Orthorhombic NaLiH2Se2 from first principles

This crystal was derived from LiHSe (Ama2; itself a constructed crystal) by replacing 50% of the Li by Na in an ordered pattern.

PBEsol: plane-wave DFT (our DFT code), gave the structure
HSE06: hybrid DFT (our DFT code), relaxed for itself
r2SCAN: meta-GGA DFT (our DFT code), relaxed for itself

Computing times, on virtual CPUs of a shared AMD EPYC server
Method | k-points | One run
PBEsol (our DFT code) | 5×4×4 | 41 s on 1 CPU
r2SCAN (our DFT code) | 5×4×4 | 34 s on 1 CPU
MS1 (VASP) | 5×4×4 | not given
B3PW91 (VASP) | 3×3×2 | not given
HSE06 (our DFT code) | 4×3×3 | 59 s on 2 CPUs
HSE06 (VASP) | 4×3×3 | not given
One run is the wall time to compute the 12-atom cell from scratch, at fixed geometry with those k-points, plus any analysis of its bands, orbitals and charges, which differs between methods. Semilocal runs correct the energies, forces and stresses of HSE06 (our DFT code) and HSE06 (VASP) for a coarse k-mesh, and a single run's time leaves them out.

The HSE06 k-mesh is coarse, which can put its gap about 0.05 eV off.

The crystal is orthorhombic (Pnn2). Its primitive cell in POSCAR format:
NaLiH2Se2
1.0
0 0 6.1317
0 -5.9342 0
7.1146 0 0
H Na Li Se
4 2 2 4
Direct
0.4332 0.9432 0.2456
0.9332 0.4432 0.2544
0.4332 0.0568 0.7544
0.9332 0.5568 0.7456
0.0005 0 0
0.5005 0.5 0.5
0.5111 0.5 0
0.0111 0 0.5
0.2682 0.7603 0.2454
0.7682 0.2603 0.2546
0.2682 0.2397 0.7546
0.7682 0.7397 0.7454

At 0 K, PBEsol finds it unstable against strain.

Property | Method and value
Band gap (eV) | PBEsol gives 2.60, HSE06 gives 3.79, r2SCAN gives 3.24
Formation energy (eV/atom) | PBEsol gives −0.575, HSE06 gives −0.671, r2SCAN gives −0.692
Volume per atom (Å³) | PBEsol gives 21.57, HSE06 gives 22.43, r2SCAN gives 22.15
Mean static permittivity | PBEsol gives 7.4, r2SCAN gives 6.7

In PBEsol the gap is direct in this ordered cell; the valence edge is mainly Se p. PBEsol in the program GPAW has no result, as it relaxes the crystal to another structure. Local-orbital PBEsol in the program SIESTA has no result, as its relaxation didn't settle in 14 steps.